Relaxed structures from a DFT study of Te on N's site at the extrinsic stacking fault on (0001) in GaN (P63mc)

They can include metastable forms and reference structures, such as a clean host or a free molecule. Learned potentials proposed many of the starting structures, and made any amorphous part.

A guest at one site (Ga132N131Te, charge +1), relaxed in r2SCAN:
264
Lattice="9.551 -5.5143 0 0 11.0286 0 0 0 28.5262" pbc="T T T"
N 7.953 -2.753 1.925
N 3.184 -0.003 1.939
N 6.373 -0.003 1.919
N 9.545 0.003 1.925
N 1.59 2.758 1.939
N 4.778 2.758 1.939
N 7.965 2.761 1.925
N 3.184 5.52 1.919
N 6.374 5.517 1.925
N 9.546 5.511 1.919
N 1.592 8.264 1.925
N 4.775 8.264 1.925
Ga 9.537 -3.683 2.542
Ga 4.789 -0.928 2.542
Ga 6.382 1.831 2.542
Ga 1.591 4.611 2.542
Ga 4.777 4.611 2.542
Ga 1.579 10.101 2.542
Ga 6.368 -3.676 2.563
Ga 7.96 -0.919 2.564
Ga 3.184 1.838 2.56
Ga 7.959 4.595 2.564
Ga 0 7.352 2.563
Ga 3.184 7.353 2.564
N 6.368 -3.676 4.519
N 9.524 -3.688 4.493
N 4.8 -0.937 4.493
N 7.958 -0.919 4.523
N 3.184 1.838 4.545
N 6.395 1.826 4.493
N 1.588 4.625 4.493
N 4.78 4.625 4.493
N 7.961 4.596 4.523
N 0 7.352 4.519
N 3.184 7.351 4.523
N 1.568 10.091 4.493
Ga 3.184 -0.067 5.061
Ga 1.534 2.79 5.061
Ga 4.834 2.79 5.061
Ga 7.95 -2.754 5.154
Ga 0.001 0 5.156
Ga 6.367 0 5.156
Ga 9.544 0.006 5.154
Ga 7.969 2.76 5.154
Ga 3.184 5.513 5.156
Ga 6.375 5.521 5.154
Ga 1.59 8.261 5.154
Ga 4.778 8.261 5.154
N 3.184 -0.071 7.008
N 1.531 2.792 7.008
N 4.837 2.792 7.008
N 7.951 -2.749 7.113
N 0.016 0.009 7.126
N 6.352 0.009 7.126
N 9.54 0.003 7.113
N 7.968 2.765 7.113
N 3.184 5.496 7.126
N 6.379 5.517 7.113
N 1.595 8.26 7.113
N 4.773 8.26 7.113
Ga 3.184 1.838 7.209
Ga 6.368 -3.676 7.747
Ga 9.542 -3.662 7.75
Ga 4.769 -0.935 7.75
Ga 6.377 1.852 7.75
Ga 1.575 4.596 7.75
Ga 4.793 4.596 7.75
Ga 0 7.352 7.747
Ga 1.6 10.094 7.75
Ga 7.949 -0.913 7.756
Ga 7.97 4.601 7.756
Ga 3.184 7.34 7.756
N 6.368 -3.676 9.703
N 9.451 -3.66 9.723
N 4.812 -1.015 9.723
N 7.936 -0.905 9.717
Te 3.184 1.838 9.668
N 6.469 1.855 9.723
N 7.984 4.609 9.717
N 1.527 4.674 9.723
N 4.841 4.674 9.723
N 3.184 7.324 9.717
N 0.001 7.352 9.703
N 1.556 10.013 9.723
Ga 7.883 -2.727 10.373
Ga 0.016 0.009 10.369
Ga 6.353 0.009 10.369
Ga 9.487 0.051 10.373
Ga 8.036 2.787 10.373
Ga 3.184 5.496 10.369
Ga 6.432 5.565 10.373
Ga 1.58 8.19 10.373
Ga 4.788 8.19 10.373
Ga 3.184 -0.421 10.541
Ga 1.228 2.967 10.541
Ga 5.14 2.967 10.541
N 7.943 -2.742 12.331
N 0.011 0.006 12.32
N 6.357 0.006 12.32
N 9.53 0.006 12.331
N 7.976 2.772 12.331
N 3.184 5.502 12.32
N 6.389 5.521 12.331
N 1.597 8.249 12.331
N 4.771 8.249 12.331
N 3.184 -0.066 12.426
N 1.535 2.79 12.426
N 4.833 2.79 12.426
Ga 7.973 -4.581 12.982
Ga 6.348 -1.834 12.982
Ga 1.584 0.914 13.001
Ga 4.784 0.914 13.001
Ga 7.946 0.934 12.982
Ga 3.184 3.685 13.001
Ga 1.586 6.414 12.982
Ga 4.782 6.414 12.982
Ga 0.02 9.195 12.982
Ga 9.492 -1.804 13.056
Ga 6.427 3.71 13.056
Ga 3.184 9.122 13.056
N 7.967 -4.59 14.928
N 6.359 -1.835 14.928
N 1.592 0.919 14.942
N 4.776 0.919 14.942
N 7.952 0.925 14.928
N 3.184 3.676 14.942
N 1.591 6.424 14.928
N 4.777 6.424 14.928
N 0.009 9.194 14.928
N 9.53 -1.826 14.976
N 6.389 3.688 14.976
N 3.184 9.166 14.976
Ga 6.368 -3.676 15.575
Ga 1.594 -0.92 15.593
Ga 4.774 -0.92 15.593
Ga 7.939 -0.907 15.598
Ga 0 1.84 15.593
Ga 3.184 1.838 15.589
Ga 6.368 1.84 15.593
Ga 1.59 4.594 15.593
Ga 4.778 4.594 15.593
Ga 7.98 4.607 15.598
Ga 3.184 7.328 15.598
Ga 0 7.352 15.575
N 6.368 -3.676 17.52
N 1.592 -0.919 17.533
N 4.776 -0.919 17.533
N 7.952 -0.915 17.536
N 0 1.838 17.533
N 3.184 1.838 17.53
N 6.368 1.838 17.533
N 1.592 4.595 17.533
N 4.776 4.595 17.533
N 7.967 4.599 17.536
N 3.184 7.343 17.536
N 0 7.352 17.52
Ga 7.957 -2.757 18.174
Ga 0.004 0.002 18.183
Ga 3.184 0 18.178
Ga 6.363 0.002 18.183
Ga 9.549 0.001 18.174
Ga 1.592 2.757 18.178
Ga 4.776 2.757 18.178
Ga 7.961 2.758 18.174
Ga 3.184 5.509 18.183
Ga 6.369 5.515 18.174
Ga 1.592 8.269 18.174
Ga 4.776 8.269 18.174
N 4.776 -2.758 20.117
N 7.959 -2.757 20.117
N 0.002 0.001 20.123
N 3.184 0 20.119
N 6.366 0.001 20.123
N 1.592 2.757 20.119
N 4.775 2.757 20.119
N 7.96 2.757 20.117
N 0 5.514 20.117
N 3.184 5.512 20.123
N 6.368 5.514 20.117
N 1.592 8.271 20.117
Ga 6.368 -3.676 20.758
Ga 1.593 -0.92 20.76
Ga 4.775 -0.92 20.76
Ga 7.959 -0.919 20.758
Ga 0 1.839 20.76
Ga 3.184 1.838 20.76
Ga 6.368 1.839 20.76
Ga 1.591 4.595 20.76
Ga 4.777 4.595 20.76
Ga 7.96 4.595 20.758
Ga 0 7.352 20.758
Ga 3.184 7.352 20.758
N 6.368 -3.676 22.702
N 1.593 -0.919 22.704
N 4.775 -0.919 22.704
N 7.959 -0.919 22.703
N 0 1.838 22.704
N 3.184 1.838 22.705
N 6.367 1.838 22.704
N 1.592 4.594 22.704
N 4.776 4.594 22.704
N 7.96 4.595 22.703
N 0 7.352 22.702
N 3.184 7.352 22.703
Ga 4.776 -2.757 23.339
Ga 7.959 -2.757 23.339
Ga 0.001 0 23.34
Ga 3.184 0 23.342
Ga 6.367 0 23.34
Ga 1.592 2.757 23.342
Ga 4.776 2.757 23.342
Ga 7.959 2.757 23.339
Ga 0 5.514 23.339
Ga 3.184 5.514 23.34
Ga 6.367 5.514 23.339
Ga 1.592 8.271 23.339
N 4.776 -2.757 25.286
N 7.96 -2.758 25.286
N 0.001 0 25.288
N 3.184 0 25.29
N 6.367 0 25.288
N 1.593 2.757 25.29
N 4.775 2.757 25.29
N 7.959 2.756 25.286
N 0.001 5.514 25.286
N 3.184 5.513 25.288
N 6.367 5.514 25.286
N 1.592 8.272 25.286
Ga 6.368 -3.676 25.919
Ga 1.593 -0.92 25.922
Ga 4.775 -0.92 25.922
Ga 7.96 -0.92 25.918
Ga 0 1.838 25.922
Ga 3.184 1.838 25.924
Ga 6.368 1.838 25.922
Ga 1.592 4.595 25.922
Ga 4.776 4.595 25.922
Ga 7.959 4.595 25.918
Ga 0 7.352 25.919
Ga 3.184 7.353 25.918
N 6.368 -3.676 27.868
N 1.593 -0.92 27.873
N 4.775 -0.92 27.873
N 7.96 -0.92 27.866
N 0 1.839 27.873
N 3.184 1.838 27.877
N 6.368 1.839 27.873
N 1.591 4.595 27.873
N 4.777 4.595 27.873
N 7.959 4.595 27.866
N 0 7.352 27.868
N 3.184 7.353 27.866
Ga 7.956 -2.755 28.499
Ga 3.184 -0.001 28.506
Ga 6.37 -0.002 28.495
Ga 9.548 0.001 28.499
Ga 1.591 2.757 28.506
Ga 4.776 2.757 28.506
Ga 7.962 2.759 28.499
Ga 3.184 5.517 28.495
Ga 6.371 5.516 28.499
Ga 9.549 5.513 28.495
Ga 1.592 8.268 28.499
Ga 4.775 8.268 28.499

A guest at one site (Ga132N131Te, charge +1), relaxed in r2SCAN:
264
Lattice="9.551 -5.5143 0 0 11.0286 0 0 0 28.5262" pbc="T T T"
N 4.798 -2.77 1.945
N 7.921 -2.663 1.943
Te 0.001 0 1.861
N 3.285 -0.013 1.943
N 6.368 0 1.921
N 4.754 2.744 1.945
N 7.898 2.676 1.943
N 1.632 2.851 1.943
N 0.001 5.54 1.945
N 3.184 5.514 1.921
N 6.267 5.501 1.943
N 1.654 8.19 1.943
Ga 6.382 -3.685 2.603
Ga 4.852 -0.943 2.597
Ga 7.942 -0.841 2.597
Ga 3.17 1.83 2.603
Ga 6.309 1.784 2.597
Ga 4.7 4.571 2.597
Ga 1.61 4.673 2.597
Ga 3.243 7.298 2.597
Ga 0.001 7.369 2.603
Ga 1.955 -1.128 2.754
Ga 0.001 2.256 2.754
Ga 7.598 4.386 2.754
N 6.375 -3.68 4.556
N 1.645 -0.95 4.634
N 4.787 -0.924 4.551
N 7.959 -0.907 4.551
N 3.178 1.834 4.556
N 6.358 1.831 4.551
N 0.001 1.899 4.634
N 1.594 4.607 4.551
N 4.765 4.59 4.551
N 7.907 4.565 4.634
N 3.194 7.345 4.551
N 0.001 7.36 4.556
Ga 4.779 -2.759 5.208
Ga 7.931 -2.732 5.248
Ga 0.001 0 5.178
Ga 3.22 0.012 5.248
Ga 6.368 0 5.217
Ga 7.952 2.72 5.248
Ga 1.621 2.782 5.248
Ga 4.774 2.755 5.208
Ga 0.001 5.517 5.208
Ga 3.184 5.514 5.217
Ga 6.332 5.526 5.248
Ga 1.6 8.234 5.248
N 0.001 0 7.128
N 4.775 -2.757 7.152
N 7.949 -2.751 7.176
N 3.195 0.006 7.176
N 6.368 0 7.157
N 7.96 2.745 7.176
N 1.603 2.763 7.176
N 4.778 2.758 7.152
N 0.001 5.512 7.152
N 3.184 5.514 7.157
N 6.357 5.52 7.176
N 1.593 8.259 7.176
Ga 6.36 -3.672 7.82
Ga 1.592 -0.919 7.795
Ga 4.782 -0.923 7.813
Ga 7.96 -0.912 7.813
Ga 0.001 1.837 7.795
Ga 3.192 1.842 7.82
Ga 6.362 1.835 7.813
Ga 1.592 4.602 7.813
Ga 4.771 4.591 7.813
Ga 7.96 4.595 7.795
Ga 0.001 7.343 7.82
Ga 3.19 7.349 7.813
N 1.591 -0.919 9.738
N 0.001 1.837 9.738
N 7.961 4.596 9.738
N 6.366 -3.675 9.755
N 4.778 -0.921 9.751
N 7.961 -0.916 9.751
N 3.186 1.839 9.755
N 6.365 1.837 9.751
N 1.592 4.598 9.751
N 4.774 4.593 9.751
N 0.001 7.35 9.755
N 3.187 7.351 9.751
Ga 4.776 -2.757 10.397
Ga 7.962 -2.757 10.388
Ga 0.001 0 10.385
Ga 3.183 -0.002 10.388
Ga 6.368 0 10.394
Ga 1.591 2.757 10.388
Ga 4.776 2.757 10.397
Ga 7.959 2.759 10.388
Ga 0.001 5.514 10.397
Ga 3.184 5.514 10.394
Ga 6.369 5.512 10.388
Ga 1.594 8.273 10.388
N 4.776 -2.757 12.338
N 7.961 -2.757 12.332
N 0.001 0 12.329
N 3.184 -0.001 12.332
N 6.368 0 12.337
N 1.591 2.757 12.332
N 4.776 2.757 12.338
N 7.959 2.758 12.332
N 0.001 5.514 12.338
N 3.184 5.514 12.337
N 6.369 5.513 12.332
N 1.593 8.272 12.332
Ga 7.96 -4.596 12.973
Ga 3.184 -1.838 12.976
Ga 6.369 -1.839 12.976
Ga 1.592 0.918 12.973
Ga 4.775 0.918 12.976
Ga 7.96 0.92 12.976
Ga 0.001 3.675 12.976
Ga 3.183 3.675 12.976
Ga 6.369 3.676 12.976
Ga 1.593 6.434 12.976
Ga 4.777 6.432 12.976
Ga 0.001 9.191 12.973
N 7.96 -4.596 14.92
N 3.184 -1.838 14.922
N 6.368 -1.839 14.922
N 1.592 0.918 14.92
N 4.776 0.919 14.922
N 7.96 0.919 14.922
N 0.001 3.675 14.922
N 3.184 3.675 14.922
N 6.369 3.676 14.922
N 1.592 6.434 14.922
N 4.777 6.433 14.922
N 0.001 9.191 14.92
Ga 6.369 -3.677 15.559
Ga 1.592 -0.919 15.559
Ga 4.776 -0.919 15.558
Ga 7.96 -0.919 15.558
Ga 0.001 1.837 15.559
Ga 3.183 1.837 15.559
Ga 6.368 1.838 15.558
Ga 1.592 4.595 15.558
Ga 4.776 4.595 15.558
Ga 7.96 4.595 15.559
Ga 0.001 7.353 15.559
Ga 3.184 7.352 15.558
N 6.369 -3.677 17.508
N 1.592 -0.919 17.509
N 4.776 -0.919 17.507
N 7.96 -0.92 17.507
N 0.001 1.837 17.509
N 3.183 1.837 17.508
N 6.369 1.838 17.507
N 1.593 4.594 17.507
N 4.777 4.595 17.507
N 7.961 4.595 17.509
N 0.001 7.353 17.508
N 3.184 7.352 17.507
Ga 4.776 -2.757 18.14
Ga 7.961 -2.757 18.144
Ga 0.001 0 18.147
Ga 3.184 -0.001 18.144
Ga 6.368 0 18.141
Ga 1.592 2.757 18.144
Ga 4.776 2.757 18.14
Ga 7.959 2.757 18.144
Ga 0.001 5.514 18.14
Ga 3.184 5.514 18.141
Ga 6.368 5.513 18.144
Ga 1.593 8.272 18.144
N 4.775 -2.757 20.088
N 7.961 -2.757 20.095
N 0.001 0 20.1
N 3.184 -0.002 20.095
N 6.368 0 20.09
N 1.591 2.758 20.095
N 4.777 2.757 20.088
N 7.958 2.757 20.095
N 0.001 5.513 20.088
N 3.184 5.514 20.09
N 6.368 5.512 20.095
N 1.594 8.272 20.095
Ga 6.365 -3.675 20.717
Ga 1.593 -0.92 20.728
Ga 4.779 -0.922 20.721
Ga 7.96 -0.916 20.721
Ga 0.001 1.838 20.728
Ga 3.187 1.839 20.717
Ga 6.364 1.836 20.721
Ga 1.592 4.599 20.721
Ga 4.773 4.593 20.721
Ga 7.959 4.595 20.728
Ga 0.001 7.349 20.717
Ga 3.188 7.35 20.721
N 6.362 -3.673 22.666
N 1.595 -0.921 22.688
N 4.782 -0.923 22.673
N 7.96 -0.912 22.673
N 0.001 1.84 22.688
N 3.19 1.841 22.666
N 6.361 1.834 22.673
N 1.592 4.602 22.673
N 4.77 4.591 22.673
N 7.958 4.594 22.688
N 0.001 7.345 22.666
N 3.191 7.349 22.673
Ga 4.775 -2.757 23.312
Ga 7.946 -2.748 23.289
Ga 0.001 0 23.308
Ga 3.199 0.007 23.289
Ga 6.368 0 23.311
Ga 7.959 2.74 23.289
Ga 1.606 2.766 23.289
Ga 4.777 2.757 23.312
Ga 0.001 5.513 23.312
Ga 3.184 5.514 23.311
Ga 6.353 5.521 23.289
Ga 1.594 8.255 23.289
N 7.935 -2.738 25.239
N 3.213 0.012 25.239
N 7.956 2.725 25.239
N 1.618 2.776 25.239
N 6.339 5.526 25.239
N 1.596 8.24 25.239
N 4.777 -2.758 25.27
N 0.001 0 25.296
N 6.368 0 25.268
N 4.775 2.756 25.27
N 0.001 5.515 25.27
N 3.184 5.514 25.268
Ga 1.654 -0.955 25.805
Ga 0.001 1.908 25.805
Ga 7.899 4.56 25.805
Ga 6.368 -3.676 25.904
Ga 4.786 -0.923 25.903
Ga 7.958 -0.909 25.903
Ga 3.184 1.838 25.904
Ga 6.36 1.831 25.903
Ga 1.594 4.605 25.903
Ga 4.766 4.591 25.903
Ga 3.192 7.346 25.903
Ga 0.001 7.352 25.904
N 1.656 -0.956 27.751
N 0.001 1.911 27.751
N 7.896 4.558 27.751
N 6.382 -3.684 27.873
N 4.784 -0.928 27.861
N 7.963 -0.908 27.861
Ga 0.001 0 27.932
N 3.17 1.83 27.873
N 6.356 1.835 27.861
N 1.589 4.607 27.861
N 4.768 4.586 27.861
N 3.196 7.349 27.861
N 0.001 7.368 27.873
Ga 4.786 -2.763 28.508
Ga 7.966 -2.743 28.497
Ga 3.194 -0.013 28.497
Ga 6.368 0 28.493
Ga 1.586 2.771 28.497
Ga 4.766 2.751 28.508
Ga 7.944 2.755 28.497
Ga 0.001 5.526 28.508
Ga 3.184 5.514 28.493
Ga 6.359 5.502 28.497
Ga 1.608 8.269 28.497

A guest at one site (Ga132N131Te, charge +1), relaxed in r2SCAN:
264
Lattice="9.551 -5.5143 0 0 11.0286 0 0 0 28.5262" pbc="T T T"
Ga 7.883 -2.733 0.004
Ga 0.014 0.008 0.011
Ga 6.353 0.008 0.011
Ga 9.492 0.054 0.004
Ga 8.035 2.781 0.004
Ga 3.184 5.498 0.011
Ga 6.426 5.568 0.004
Ga 1.574 8.193 0.004
Ga 4.793 8.193 0.004
Ga 3.184 -0.418 0.161
Ga 1.229 2.966 0.161
Ga 5.138 2.966 0.161
N 7.948 -2.752 1.959
N 3.184 -0.061 2.042
N 0.007 0.004 1.963
N 6.36 0.004 1.963
N 9.541 0.007 1.959
N 1.539 2.788 2.042
N 4.828 2.788 2.042
N 7.97 2.762 1.959
N 3.184 5.506 1.963
N 6.377 5.522 1.959
N 1.59 8.259 1.959
N 4.777 8.259 1.959
Ga 6.367 -3.676 2.624
Ga 7.956 -0.917 2.615
Ga 3.184 1.838 2.586
Ga 7.962 4.597 2.615
Ga 3.184 7.349 2.615
Ga 0 7.352 2.624
Ga 9.515 -3.688 2.655
Ga 4.804 -0.944 2.655
Ga 6.403 1.826 2.655
Ga 1.584 4.632 2.655
Ga 4.783 4.632 2.655
Ga 1.563 10.085 2.655
N 3.184 1.838 4.535
N 6.367 -3.676 4.564
N 9.54 -3.682 4.583
N 4.786 -0.925 4.583
N 7.961 -0.92 4.559
N 6.378 1.832 4.583
N 1.592 4.608 4.583
N 4.776 4.608 4.583
N 7.958 4.595 4.559
N 0 7.352 4.564
N 3.184 7.354 4.559
N 1.581 10.103 4.583
Ga 7.954 -2.753 5.22
Ga 3.184 0.001 5.203
Ga 6.375 -0.004 5.227
Ga 9.545 0.003 5.22
Ga 1.592 2.757 5.203
Ga 4.775 2.757 5.203
Ga 7.965 2.761 5.22
Ga 3.184 5.523 5.227
Ga 6.373 5.517 5.22
Ga 9.543 5.51 5.227
Ga 1.592 8.265 5.22
Ga 4.775 8.265 5.22
N 3.184 0.001 7.145
N 1.593 2.757 7.145
N 4.774 2.757 7.145
N 7.957 -2.755 7.158
N 6.369 -0.001 7.162
N 9.548 0.001 7.158
N 7.961 2.759 7.158
N 3.184 5.516 7.162
N 6.37 5.515 7.158
N 9.549 5.513 7.162
N 1.593 8.269 7.158
N 4.775 8.269 7.158
Ga 6.367 -3.676 7.803
Ga 1.594 -0.919 7.797
Ga 4.774 -0.919 7.797
Ga 7.959 -0.919 7.806
Ga 0.001 1.84 7.797
Ga 3.184 1.838 7.794
Ga 6.366 1.84 7.797
Ga 1.591 4.594 7.797
Ga 4.776 4.594 7.797
Ga 7.959 4.595 7.806
Ga 0 7.352 7.803
Ga 3.184 7.352 7.806
N 6.367 -3.676 9.744
N 1.593 -0.919 9.739
N 4.774 -0.919 9.739
N 7.959 -0.919 9.745
N 0.001 1.839 9.739
N 3.184 1.838 9.737
N 6.367 1.839 9.739
N 1.591 4.594 9.739
N 4.776 4.594 9.739
N 7.959 4.595 9.745
N 0 7.352 9.744
N 3.184 7.352 9.745
Ga 4.775 -2.756 10.381
Ga 7.96 -2.757 10.381
Ga 0.001 0.001 10.379
Ga 3.184 0.001 10.379
Ga 6.366 0.001 10.379
Ga 1.592 2.757 10.379
Ga 4.775 2.757 10.379
Ga 7.958 2.757 10.381
Ga 0.001 5.514 10.381
Ga 3.184 5.513 10.379
Ga 6.367 5.514 10.381
Ga 1.592 8.272 10.381
N 4.775 -2.757 12.326
N 7.959 -2.757 12.326
N 0.001 0.001 12.325
N 3.184 0.001 12.325
N 6.366 0.001 12.325
N 1.592 2.757 12.325
N 4.775 2.757 12.325
N 7.959 2.757 12.326
N 0 5.514 12.326
N 3.184 5.513 12.325
N 6.367 5.514 12.326
N 1.592 8.272 12.326
Ga 7.96 -4.595 12.963
Ga 3.184 -1.837 12.963
Ga 6.367 -1.838 12.963
Ga 1.592 0.919 12.965
Ga 4.775 0.919 12.965
Ga 7.959 0.919 12.963
Ga 0.001 3.676 12.963
Ga 3.184 3.676 12.965
Ga 6.367 3.676 12.963
Ga 1.592 6.433 12.963
Ga 4.775 6.433 12.963
Ga 0 9.191 12.963
N 7.96 -4.595 14.912
N 3.184 -1.837 14.912
N 6.366 -1.838 14.912
N 1.592 0.919 14.915
N 4.775 0.919 14.915
N 7.958 0.92 14.912
N 0 3.676 14.912
N 3.184 3.676 14.915
N 6.367 3.676 14.912
N 1.592 6.432 14.912
N 4.775 6.432 14.912
N 0.001 9.191 14.912
Ga 6.367 -3.676 15.544
Ga 1.593 -0.919 15.548
Ga 4.775 -0.919 15.548
Ga 7.959 -0.919 15.543
Ga 0 1.839 15.548
Ga 6.367 1.839 15.548
Ga 1.591 4.595 15.548
Ga 4.776 4.595 15.548
Ga 7.959 4.595 15.543
Ga 0 7.352 15.544
Ga 3.184 7.353 15.543
Ga 3.184 1.838 15.55
N 6.367 -3.676 17.495
N 1.593 -0.92 17.501
N 4.774 -0.92 17.501
N 7.959 -0.919 17.493
N 0 1.84 17.501
N 3.184 1.838 17.505
N 6.367 1.84 17.501
N 1.59 4.595 17.501
N 4.777 4.595 17.501
N 7.959 4.595 17.493
N 0 7.352 17.495
N 3.184 7.353 17.493
Ga 7.956 -2.755 18.129
Ga 3.184 -0.001 18.136
Ga 6.37 -0.001 18.125
Ga 9.547 0.002 18.129
Ga 1.591 2.757 18.136
Ga 4.776 2.757 18.136
Ga 7.962 2.759 18.129
Ga 3.184 5.517 18.125
Ga 6.371 5.516 18.129
Ga 9.548 5.513 18.125
Ga 1.592 8.267 18.129
Ga 4.775 8.267 18.129
N 7.953 -2.753 20.081
N 3.183 -0.002 20.096
N 6.373 -0.003 20.074
N 9.544 0.004 20.081
N 1.59 2.758 20.096
N 4.777 2.758 20.096
N 7.965 2.761 20.081
N 3.183 5.521 20.074
N 6.374 5.518 20.081
N 9.545 5.511 20.074
N 1.592 8.264 20.081
N 4.775 8.264 20.081
Ga 6.367 -3.676 20.719
Ga 9.536 -3.683 20.697
Ga 4.789 -0.928 20.697
Ga 7.96 -0.919 20.719
Ga 3.184 1.838 20.716
Ga 6.382 1.831 20.697
Ga 1.59 4.612 20.697
Ga 4.777 4.612 20.697
Ga 7.958 4.595 20.719
Ga 0 7.352 20.719
Ga 3.184 7.353 20.719
Ga 1.578 10.1 20.697
N 9.522 -3.688 22.647
N 4.801 -0.938 22.647
N 6.396 1.826 22.647
N 1.588 4.627 22.647
N 4.779 4.627 22.647
N 1.567 10.09 22.647
N 6.367 -3.676 22.676
N 7.958 -0.919 22.678
N 3.184 1.838 22.703
N 7.96 4.596 22.678
N 0 7.352 22.676
N 3.184 7.351 22.678
Ga 3.184 -0.071 23.213
Ga 1.531 2.792 23.213
Ga 4.837 2.792 23.213
Ga 7.949 -2.753 23.311
Ga 0 0 23.311
Ga 6.367 0 23.312
Ga 9.543 0.007 23.311
Ga 7.969 2.761 23.311
Ga 3.184 5.515 23.311
Ga 6.375 5.521 23.311
Ga 1.59 8.261 23.311
Ga 4.777 8.261 23.311
N 3.184 -0.073 25.158
N 1.528 2.794 25.158
N 4.839 2.794 25.158
N 7.951 -2.748 25.269
N 0.014 0.008 25.281
N 6.353 0.008 25.281
N 9.539 0.003 25.269
Ga 3.184 1.838 25.341
N 7.967 2.766 25.269
N 3.184 5.498 25.281
N 6.379 5.517 25.269
N 1.595 8.26 25.269
N 4.772 8.26 25.269
Ga 6.367 -3.676 25.901
Ga 9.541 -3.664 25.904
Ga 4.769 -0.933 25.904
Ga 7.949 -0.913 25.916
Ga 6.377 1.851 25.904
Ga 1.576 4.597 25.904
Ga 4.791 4.597 25.904
Ga 7.969 4.601 25.916
Ga 3.184 7.341 25.916
Ga 0 7.352 25.901
Ga 1.598 10.095 25.904
Te 3.184 1.838 27.795
N 6.367 -3.676 27.854
N 9.45 -3.663 27.877
N 4.815 -1.013 27.877
N 7.937 -0.906 27.879
N 6.469 1.851 27.877
N 7.981 4.608 27.879
N 1.53 4.676 27.877
N 4.837 4.676 27.877
N 3.184 7.327 27.879
N 0 7.352 27.854
N 1.553 10.015 27.877
